RuNiSn4 (R-3m)

This crystal was derived from CoNiSn4 (R-3m; itself a constructed crystal) by replacing Co by Ru.

Our DFT code relaxed the cell in r2SCAN, with our DFT code's soft PAW datasets, plane waves to 500 eV, Gaussian smearing of 0.1 eV. That geometry also served for RPA@r2SCAN (VASP). A copy was also relaxed with the hybrid HSE06 (our DFT code) and PBEsol (our DFT code).

Computing times, on virtual CPUs of a shared AMD EPYC server
Method | k-points | One run
r2SCAN (our DFT code) | 10×10×10 | 78 s on 1 CPU
PBEsol (our DFT code) | 10×10×10 | 50 s on 1 CPU
r2SCAN+rVV10 (our DFT code) | 10×10×10 | 74 s on 1 CPU
HSE06 (our DFT code) | 8×8×8 | 42 s on 8 CPUs
RPA@r2SCAN (VASP) | n/a | not given
One run is the wall time to compute the 6-atom cell from scratch, at fixed geometry with those k-points, plus any analysis of its bands, orbitals and charges, which differs between methods. The RPA's time for a cell covers about twenty starts of its program, on the primitive cell and several k-meshes, which count as one run.

The properties listed below are for a state with no moment on Ni. The RPA's numerical error is about 5 meV per atom in a crystal with a clear gap and 15 in one without, or at times three times that, so it doesn't resolve smaller differences. Its formation energies count from magnetic elements whose own energies can be 0.1 to 0.2 eV per atom off. HSE06 tends to make a metal's bands too wide and its moments too large, so a GGA is often nearer to measurement. The density of states is a broadened average over interpolated bands, and can be 20% or more from the value at the Fermi level itself.

The crystal is trigonal (R-3m). Its primitive cell in POSCAR format:
RuNiSn4
1.0
-4.4351 0 0
2.2175 -3.8409 0
2.2175 1.2803 7.2548
Ru Ni Sn
1 1 4
Direct
0 0 0
0 0.5 0.5
0.2513 0.1257 0.377
0.7487 0.8743 0.623
0.7523 0.3762 0.1285
0.2477 0.6238 0.8715

Property | Method and value
Formation energy (eV/atom) | r2SCAN gives −0.106, HSE06 gives −0.178, PBEsol gives −0.175, RPA@r2SCAN gives −0.152
Volume per atom (Å³) | r2SCAN gives 20.60, HSE06 gives 20.38, PBEsol gives 20.34
Bulk modulus (GPa) | PBEsol gives 107
Density of states at E_F (states/eV per atom) | r2SCAN gives 0.44, HSE06 gives 0.36, PBEsol gives 0.49
Shear modulus (GPa) | PBEsol gives 35
Debye temperature from elasticity (K) | PBEsol gives 246

It has no band gap in r2SCAN, and the states at the Fermi level are mainly Sn p and Ru d. It has none in HSE06 either.

At 0 K, r2SCAN finds no imaginary vibration at the zone centre.